Relaxed structures from a DFT study of the As vacancy at the Ga core of the 30° Shockley partial in GaAs (F-43m)

They can include metastable forms and reference structures, such as a clean host or a free molecule. Learned potentials proposed many of the starting structures, and made any amorphous part.

The defect in the dipole's cell (As287Ga288, charge +1), relaxed in r2SCAN:
575
Lattice="21.4436 -19.6645 0.9696 20.3312 19.6645 -0.8532 0 0 16.0337" pbc="T T T"
As 12.492 9.426 -0.381
Ga 28.725 10.218 -0.279
Ga 14.816 10.264 -0.276
As 14.83 12.747 -0.281
As 17.194 6.138 -0.195
As 24.151 6.122 -0.151
Ga 19.516 6.942 -0.158
Ga 26.455 6.938 -0.196
As 19.489 9.395 -0.175
As 26.427 9.387 -0.205
Ga 21.806 10.207 -0.163
Ga 17.179 13.501 -0.16
Ga 24.117 13.477 -0.152
Ga 17.259 3.685 -0.124
Ga 24.215 3.671 -0.093
As 21.807 12.662 -0.131
As 24.138 15.931 -0.08
As 17.243 15.96 -0.077
Ga 22.028 0.399 0.043
Ga 19.578 16.78 -0.039
As 12.969 -0.458 0.142
Ga 15.215 0.414 0.051
Ga 26.876 -2.858 0.225
Ga 12.99 -2.919 0.289
As 31.645 -3.576 0.373
Ga 10.732 -6.309 0.475
Ga 31.623 -6.059 0.477
As 10.76 -3.899 0.479
As 8.395 -7.013 0.599
Ga 6.102 -2.903 0.72
Ga 34.011 -2.807 0.774
As 6.136 -0.428 0.858
Ga 3.898 0.444 0.964
As 41.205 -0.418 1.087
Ga 38.925 0.437 1.164
As 4.219 2.885 1.207
As 34.105 -0.361 1.286
Ga 6.582 3.688 1.268
As 6.637 6.145 1.367
Ga 34.469 3.82 1.594
As 34.525 6.241 1.577
Ga 8.982 6.932 1.551
Ga 11.327 10.258 1.602
As 11.426 2.811 1.68
As 32.184 3.027 1.712
As 13.687 6.138 1.709
Ga 29.907 6.992 1.689
As 15.991 9.427 1.745
As 29.894 9.431 1.703
As 9.58 -0.623 1.767
Ga 13.742 3.679 1.791
As 27.621 6.136 1.801
Ga 16.011 6.963 1.784
As 22.963 9.389 1.839
Ga 18.322 10.219 1.82
Ga 25.272 10.201 1.807
As 18.334 12.677 1.847
As 25.265 12.652 1.834
As 18.432 2.859 1.905
As 25.38 2.855 1.915
Ga 20.745 3.671 1.918
Ga 27.672 3.683 1.869
As 20.68 6.123 1.856
Ga 22.992 6.936 1.853
Ga 20.657 13.489 1.879
As 23.223 -0.42 2.046
As 30.044 -0.402 1.971
Ga 25.522 0.403 2.011
As 20.705 15.946 1.96
Ga 23.024 16.774 1.951
As 16.28 -0.415 2.112
Ga 11.764 0.396 2.075
Ga 18.578 0.41 2.067
As 18.739 -16.772 2.233
Ga 21.057 -15.949 2.187
As 21.049 -3.682 2.187
Ga 16.412 -2.868 2.217
Ga 23.362 -2.87 2.185
As 21.113 -13.496 2.26
Ga 23.434 -12.68 2.265
Ga 16.509 -12.649 2.334
As 16.508 -10.206 2.347
As 23.454 -10.224 2.29
Ga 18.819 -9.396 2.297
Ga 25.779 -9.412 2.329
As 25.771 -6.955 2.3
As 18.794 -6.947 2.276
Ga 21.107 -6.134 2.256
As 14.119 -3.706 2.309
As 28.058 -3.676 2.274
Ga 30.378 -2.82 2.308
Ga 14.159 -6.16 2.357
Ga 28.096 -6.134 2.367
Ga 9.56 -3.013 2.411
Ga 32.14 0.702 2.424
As 30.449 -10.256 2.474
Ga 11.878 -9.443 2.48
As 11.865 -7.001 2.502
As 32.792 -6.929 2.513
Ga 7.237 -6.205 2.619
Ga 35.131 -6.138 2.714
As 7.253 -3.759 2.67
Ga 7.487 0.412 2.748
As 35.186 -3.676 2.776
Ga 37.543 -2.887 2.911
As 2.822 -0.425 2.97
Ga 0.54 0.425 3.033
As 37.778 -0.43 3.141
Ga 35.506 0.395 3.272
As 7.793 2.826 3.261
As 35.617 2.875 3.504
Ga 10.168 3.586 3.606
As 10.162 6.071 3.588
Ga 33.372 7.013 3.604
As 12.492 9.406 3.632
Ga 31.07 3.863 3.728
As 31.048 6.272 3.705
Ga 12.49 6.932 3.689
Ga 14.824 10.221 3.748
Ga 28.74 10.219 3.73
As 14.925 2.857 3.84
As 17.185 6.135 3.808
Ga 19.51 6.941 3.849
Ga 26.464 6.949 3.811
As 19.487 9.396 3.827
As 26.433 9.399 3.803
Ga 21.806 10.211 3.843
As 14.845 12.683 3.761
As 21.917 2.853 3.933
As 28.836 2.864 3.859
Ga 17.25 3.678 3.885
Ga 24.218 3.671 3.913
As 24.16 6.124 3.857
As 21.815 12.668 3.872
Ga 17.178 13.485 3.857
Ga 24.13 13.486 3.854
As 17.233 15.942 3.945
As 24.181 15.946 3.924
Ga 22.066 0.403 4.043
Ga 28.905 0.384 3.995
Ga 19.562 16.773 3.98
As 19.771 -0.415 4.063
As 26.626 -0.423 4.06
Ga 15.058 0.411 4.085
As 22.186 -16.781 4.184
Ga 24.516 -15.952 4.19
As 17.581 -3.687 4.218
As 24.532 -3.692 4.214
Ga 19.883 -2.867 4.183
Ga 26.848 -2.868 4.243
As 12.733 -0.436 4.198
Ga 17.583 -15.947 4.255
As 17.644 -13.495 4.317
As 24.586 -13.497 4.273
Ga 19.957 -12.677 4.274
Ga 26.918 -12.685 4.332
As 19.969 -10.223 4.298
As 26.951 -10.224 4.348
Ga 22.286 -9.408 4.291
As 15.331 -6.96 4.348
As 22.268 -6.954 4.27
Ga 17.635 -6.138 4.283
Ga 24.588 -6.145 4.289
Ga 12.942 -2.886 4.302
Ga 15.354 -9.406 4.366
As 29.297 -6.935 4.397
As 31.654 -3.586 4.38
As 13.05 -10.225 4.461
Ga 29.285 -9.409 4.452
Ga 10.675 -6.149 4.497
Ga 31.626 -6.073 4.481
As 10.64 -3.668 4.504
As 8.387 -6.998 4.609
Ga 6.17 -2.905 4.722
Ga 34.032 -2.854 4.796
As 6.402 -0.44 4.819
Ga 4.073 0.416 4.942
Ga 32.244 0.655 4.9
As 41.15 -0.427 5.125
Ga 38.871 0.42 5.199
As 4.243 2.871 5.209
As 34.365 -0.441 5.272
Ga 6.594 3.674 5.263
As 6.644 6.135 5.365
Ga 34.507 3.757 5.536
As 34.539 6.193 5.574
Ga 8.985 6.927 5.553
Ga 11.325 10.25 5.609
As 11.383 2.785 5.712
As 32.225 2.978 5.667
As 13.675 6.116 5.725
Ga 29.901 7.006 5.737
As 29.891 9.44 5.732
Ga 13.721 3.651 5.81
Ga 27.664 3.687 5.843
As 27.616 6.14 5.812
Ga 16.007 6.938 5.799
As 15.996 9.397 5.766
As 22.959 9.387 5.846
Ga 18.325 10.205 5.828
Ga 25.269 10.196 5.817
As 25.257 12.646 5.848
As 18.436 2.862 5.91
As 25.374 2.855 5.926
Ga 20.748 3.672 5.925
As 20.68 6.125 5.862
Ga 22.992 6.935 5.858
As 18.345 12.66 5.854
Ga 20.664 13.485 5.884
Ga 23.036 16.78 5.945
As 30.236 -0.358 5.961
Ga 18.596 0.411 6.039
As 20.722 15.942 5.959
As 16.304 -0.42 6.06
As 23.199 -0.423 6.078
Ga 25.488 0.403 6.054
As 18.715 -16.786 6.239
Ga 21.033 -15.953 6.199
As 21.042 -3.686 6.203
Ga 16.413 -2.872 6.211
Ga 23.353 -2.873 6.2
As 21.102 -13.5 6.271
Ga 16.508 -12.664 6.34
Ga 23.423 -12.677 6.276
As 23.45 -10.222 6.299
Ga 18.816 -9.404 6.31
Ga 25.777 -9.409 6.34
As 18.79 -6.952 6.291
As 25.774 -6.951 6.309
Ga 21.102 -6.139 6.269
As 14.121 -3.71 6.289
As 28.07 -3.665 6.276
Ga 30.393 -2.796 6.303
Ga 11.624 0.383 6.271
As 16.507 -10.217 6.361
Ga 14.163 -6.163 6.355
Ga 28.101 -6.127 6.373
As 30.448 -10.262 6.481
Ga 11.88 -9.449 6.47
As 11.868 -7.008 6.452
As 32.786 -6.94 6.523
Ga 7.23 -6.22 6.639
Ga 9.524 -3.013 6.628
Ga 35.129 -6.166 6.733
As 7.226 -3.778 6.716
As 35.179 -3.712 6.802
Ga 37.528 -2.898 6.932
As 2.85 -0.416 6.921
Ga 7.345 0.432 6.948
Ga 0.555 0.419 7.006
As 37.717 -0.441 7.189
As 9.513 -0.618 7.255
Ga 35.448 0.438 7.313
As 7.756 2.851 7.289
As 35.6 2.884 7.522
Ga 10.147 3.604 7.629
As 10.153 6.083 7.6
Ga 33.384 6.962 7.612
As 12.493 9.41 7.642
Ga 31.08 3.724 7.7
As 31.074 6.172 7.705
Ga 12.487 6.935 7.699
Ga 28.724 10.215 7.749
As 14.947 2.854 7.848
As 17.192 6.138 7.823
Ga 26.455 6.937 7.823
As 19.487 9.396 7.841
As 26.425 9.387 7.814
Ga 14.829 10.213 7.76
As 14.859 12.672 7.772
Ga 29.005 0.447 7.928
As 21.913 2.851 7.945
As 28.811 2.886 7.856
Ga 17.259 3.686 7.893
Ga 24.216 3.67 7.924
As 24.15 6.121 7.868
Ga 19.514 6.943 7.859
Ga 21.804 10.207 7.854
As 21.805 12.661 7.885
Ga 17.193 13.475 7.86
Ga 24.115 13.476 7.864
As 17.272 15.927 7.934
As 24.137 15.931 7.937
As 26.71 -0.413 8.042
Ga 19.592 16.774 7.982
As 19.727 -0.415 8.081
Ga 15.214 0.415 8.068
Ga 22.031 0.399 8.065
As 22.18 -16.787 8.187
Ga 24.514 -15.958 8.19
As 17.563 -3.688 8.23
As 24.543 -3.686 8.221
Ga 19.867 -2.867 8.194
Ga 26.862 -2.863 8.245
As 12.968 -0.457 8.159
Ga 17.577 -15.967 8.27
As 17.639 -13.51 8.328
As 24.582 -13.504 8.273
Ga 19.949 -12.685 8.285
Ga 26.918 -12.699 8.334
As 19.969 -10.23 8.308
Ga 22.286 -9.41 8.302
As 22.273 -6.955 8.279
Ga 17.621 -6.142 8.294
Ga 24.593 -6.141 8.298
Ga 12.989 -2.919 8.308
As 26.947 -10.236 8.354
Ga 15.339 -9.419 8.375
As 15.314 -6.966 8.36
As 29.285 -6.947 8.405
As 31.618 -3.609 8.386
As 13.036 -10.246 8.473
Ga 29.279 -9.419 8.458
Ga 10.73 -6.308 8.498
Ga 31.61 -6.085 8.486
As 10.758 -3.898 8.499
As 8.394 -7.014 8.622
Ga 6.101 -2.904 8.737
Ga 33.982 -2.885 8.787
As 6.134 -0.429 8.878
Ga 3.895 0.441 8.985
As 41.181 -0.425 9.132
As 34.184 -0.463 9.231
Ga 38.873 0.398 9.202
As 4.218 2.883 9.225
Ga 6.581 3.687 9.285
As 6.637 6.145 9.385
Ga 34.52 3.656 9.616
As 34.541 6.121 9.597
Ga 8.982 6.931 9.569
Ga 11.326 10.257 9.62
As 11.426 2.81 9.698
As 32.196 2.976 9.721
As 13.688 6.135 9.73
Ga 29.915 6.974 9.72
As 29.897 9.417 9.73
As 9.579 -0.622 9.782
Ga 13.742 3.677 9.81
As 27.622 6.133 9.821
Ga 16.015 6.952 9.813
As 15.998 9.411 9.786
Ga 18.326 10.213 9.844
Ga 25.269 10.201 9.825
As 18.431 2.859 9.923
As 25.384 2.853 9.935
Ga 20.743 3.672 9.935
Ga 27.676 3.681 9.88
As 20.678 6.124 9.873
Ga 22.989 6.937 9.87
As 22.96 9.389 9.856
As 18.341 12.669 9.875
As 25.263 12.652 9.851
Ga 20.661 13.485 9.9
As 30.056 -0.411 9.999
Ga 25.532 0.402 10.036
As 20.711 15.941 9.983
Ga 23.027 16.773 9.971
As 16.278 -0.416 10.129
As 23.229 -0.421 10.069
Ga 11.764 0.396 10.092
Ga 18.576 0.409 10.084
Ga 21.026 -15.966 10.21
As 21.045 -3.688 10.206
Ga 16.41 -2.869 10.234
Ga 23.358 -2.873 10.205
Ga 32.233 0.599 10.22
As 18.707 -16.809 10.255
As 21.099 -13.512 10.279
Ga 23.422 -12.688 10.284
As 23.448 -10.231 10.308
Ga 18.809 -9.414 10.315
Ga 25.775 -9.415 10.347
As 18.789 -6.961 10.294
As 25.769 -6.957 10.318
Ga 21.101 -6.142 10.274
As 14.118 -3.707 10.326
As 28.056 -3.678 10.288
Ga 30.381 -2.833 10.335
Ga 16.496 -12.689 10.35
As 16.501 -10.237 10.365
Ga 14.157 -6.162 10.375
Ga 28.095 -6.134 10.384
Ga 9.557 -3.01 10.428
As 30.449 -10.256 10.491
Ga 11.879 -9.452 10.5
As 11.864 -7.007 10.521
As 32.793 -6.929 10.526
Ga 7.234 -6.203 10.637
Ga 35.137 -6.165 10.735
As 7.251 -3.758 10.688
As 35.217 -3.711 10.765
Ga 7.49 0.414 10.763
Ga 37.576 -2.914 10.91
As 2.822 -0.426 10.994
Ga 0.537 0.418 11.053
As 37.684 -0.463 11.187
As 7.795 2.828 11.277
Ga 35.243 -0.061 11.465
As 35.568 2.611 11.573
Ga 10.17 3.589 11.624
As 10.164 6.076 11.605
Ga 33.389 6.968 11.6
As 31.066 6.218 11.727
Ga 12.492 6.937 11.707
As 12.494 9.415 11.651
Ga 28.737 10.219 11.745
Ga 31.096 3.795 11.758
As 17.187 6.131 11.834
Ga 26.461 6.948 11.826
As 26.431 9.398 11.819
Ga 14.823 10.232 11.778
As 14.846 12.702 11.791
As 14.926 2.856 11.858
As 21.916 2.852 11.949
As 28.836 2.864 11.88
Ga 17.251 3.675 11.906
Ga 24.216 3.671 11.929
As 24.157 6.124 11.873
Ga 19.511 6.94 11.869
As 19.489 9.395 11.851
Ga 21.807 10.21 11.863
As 21.817 12.667 11.893
Ga 17.184 13.489 11.882
Ga 24.131 13.486 11.872
As 24.182 15.946 11.944
Ga 28.933 0.394 12.028
As 17.235 15.944 11.973
Ga 19.561 16.771 11.999
As 19.768 -0.418 12.079
As 26.651 -0.426 12.085
Ga 15.056 0.411 12.102
Ga 22.063 0.402 12.059
As 22.184 -16.785 12.199
Ga 24.515 -15.949 12.205
As 17.579 -3.693 12.234
As 24.535 -3.694 12.232
Ga 19.88 -2.87 12.2
As 12.732 -0.436 12.215
Ga 17.513 -16.043 12.281
As 17.612 -13.561 12.332
As 24.588 -13.494 12.288
Ga 19.929 -12.712 12.291
Ga 26.923 -12.676 12.348
As 19.956 -10.248 12.315
Ga 22.275 -9.421 12.308
As 22.264 -6.963 12.287
Ga 17.632 -6.145 12.299
Ga 24.586 -6.149 12.307
Ga 12.941 -2.886 12.318
Ga 26.856 -2.874 12.261
As 26.962 -10.211 12.364
Ga 15.349 -9.419 12.377
As 15.328 -6.97 12.363
As 29.325 -6.9 12.408
As 31.74 -3.487 12.364
As 13.053 -10.259 12.469
Ga 29.299 -9.384 12.466
Ga 10.673 -6.146 12.51
Ga 31.665 -6.005 12.485
As 10.638 -3.666 12.52
As 8.386 -6.998 12.625
Ga 34.137 -2.448 12.607
Ga 6.17 -2.903 12.74
As 6.411 -0.438 12.835
Ga 32.233 0.612 12.769
Ga 4.085 0.418 12.955
As 41.13 -0.426 13.144
Ga 38.847 0.432 13.178
As 4.25 2.875 13.222
Ga 6.599 3.681 13.278
As 6.651 6.145 13.381
Ga 34.51 3.729 13.488
As 34.54 6.172 13.589
Ga 8.991 6.941 13.568
Ga 11.333 10.281 13.621
As 11.385 2.787 13.729
As 32.255 2.893 13.721
As 13.676 6.119 13.742
Ga 29.904 6.995 13.74
As 29.893 9.432 13.738
Ga 13.723 3.653 13.827
As 27.616 6.14 13.826
Ga 16.006 6.944 13.82
As 15.995 9.407 13.788
Ga 25.269 10.196 13.834
As 18.437 2.859 13.928
As 25.372 2.854 13.941
Ga 20.748 3.671 13.942
Ga 27.661 3.689 13.864
As 20.681 6.123 13.88
Ga 22.992 6.935 13.875
As 22.96 9.386 13.864
Ga 18.326 10.209 13.85
As 25.258 12.646 13.865
As 18.344 12.666 13.88
Ga 20.664 13.486 13.904
As 30.282 -0.358 14.004
As 20.719 15.944 13.979
Ga 23.035 16.781 13.963
As 16.303 -0.421 14.075
As 23.199 -0.424 14.09
Ga 18.594 0.409 14.055
Ga 25.488 0.402 14.068
Ga 21.038 -15.949 14.21
As 21.043 -3.688 14.219
Ga 16.412 -2.874 14.226
Ga 23.355 -2.875 14.216
As 18.718 -16.782 14.258
As 21.104 -13.497 14.286
Ga 16.506 -12.672 14.343
Ga 23.426 -12.673 14.289
As 23.454 -10.218 14.314
Ga 18.813 -9.408 14.323
As 18.789 -6.955 14.306
As 25.783 -6.945 14.323
Ga 21.101 -6.141 14.285
As 14.121 -3.712 14.303
As 28.095 -3.659 14.289
Ga 30.428 -2.8 14.296
Ga 11.625 0.384 14.289
As 16.504 -10.224 14.373
Ga 25.782 -9.403 14.355
Ga 14.162 -6.164 14.367
Ga 28.113 -6.12 14.385
As 30.457 -10.242 14.495
Ga 11.878 -9.45 14.468
As 11.867 -7.009 14.459
As 32.79 -6.893 14.532
Ga 9.525 -3.011 14.645
Ga 7.23 -6.217 14.654
Ga 35.103 -6.03 14.701
As 7.227 -3.776 14.733
As 35.129 -3.509 14.72
Ga 37.499 -2.881 14.947
As 2.86 -0.415 14.929
Ga 0.571 0.428 15
Ga 7.35 0.435 14.964
As 37.675 -0.407 15.179
As 9.515 -0.617 15.274
As 7.759 2.856 15.305
As 35.619 3.054 15.576
Ga 10.149 3.609 15.644
As 10.156 6.091 15.615
Ga 33.37 6.992 15.605
Ga 31.074 3.723 15.723
As 31.071 6.173 15.709
Ga 12.489 6.947 15.712
Ga 35.601 0.677 15.766
As 14.947 2.854 15.864
As 28.806 2.888 15.874
Ga 29.003 0.451 15.955
As 21.912 2.85 15.96
As 19.727 -0.416 16.095
As 26.708 -0.41 16.051
As 22.193 -16.78 16.195
Ga 24.525 -15.952 16.202
As 17.563 -3.686 16.245
As 24.553 -3.681 16.235
Ga 19.868 -2.867 16.209
Ga 17.631 -15.904 16.289
As 17.657 -13.462 16.343
As 24.589 -13.497 16.287
Ga 19.97 -12.661 16.302
Ga 26.925 -12.692 16.349
As 19.979 -10.211 16.323
Ga 22.295 -9.399 16.317
As 22.28 -6.947 16.294
Ga 17.622 -6.14 16.308
Ga 24.601 -6.135 16.312
As 26.955 -10.227 16.37
Ga 15.34 -9.413 16.385
As 15.315 -6.961 16.373
As 29.298 -6.931 16.422
As 13.03 -10.224 16.474
Ga 29.287 -9.406 16.475
